Relaxed point defects in ZrSc3N4 (Pm-3m)

Each is one defect in a periodic cell, named by the atoms that it adds and removes. Nearby atoms may have rearranged, and its site needn't be the most stable one. Unless it was free, the lattice is the bulk crystal's, which may come from another functional.

One interstitial H atom (HN16Sc12Zr4), relaxed in r2SCAN with the lattice free:
33
Lattice="-4.5243 -4.5243 -4.5243 -4.5285 -4.5285 4.5326 -4.5326 4.5285 4.5284" pbc="T T T"
Sc -6.788 -4.532 -2.256
N -6.798 -4.533 0.013
N -9.045 -2.251 0.013
Sc -6.785 -2.261 -0.005
N -4.516 -2.271 -0.006
Sc -6.809 0.014 2.248
N -11.307 -6.796 2.263
Sc -9.041 -6.807 2.252
Sc -11.313 -4.532 2.27
N -9.044 -4.533 2.26
Sc -6.777 -4.523 2.28
N -11.327 -2.268 2.279
Sc -9.062 -2.261 2.272
N -6.798 -2.252 2.259
Sc -4.534 -2.258 2.266
N -4.535 0.011 2.256
N -9.137 -0.078 2.355
N -4.609 -2.176 4.449
N -11.231 -4.606 4.453
Zr -9.058 -4.534 4.525
N -6.782 -4.518 4.541
Sc -11.338 -2.278 4.545
N -9.064 -2.271 4.542
Sc -6.792 -2.258 4.523
Zr -9.065 -0.005 4.528
N -6.802 0.011 4.522
Zr -4.536 -0.003 4.521
Sc -6.781 2.278 4.532
Zr -13.553 -4.494 4.565
H -12.46 -3.401 5.659
Sc -9.054 -2.251 6.809
N -9.049 0.01 6.804
N -11.249 -2.189 6.87
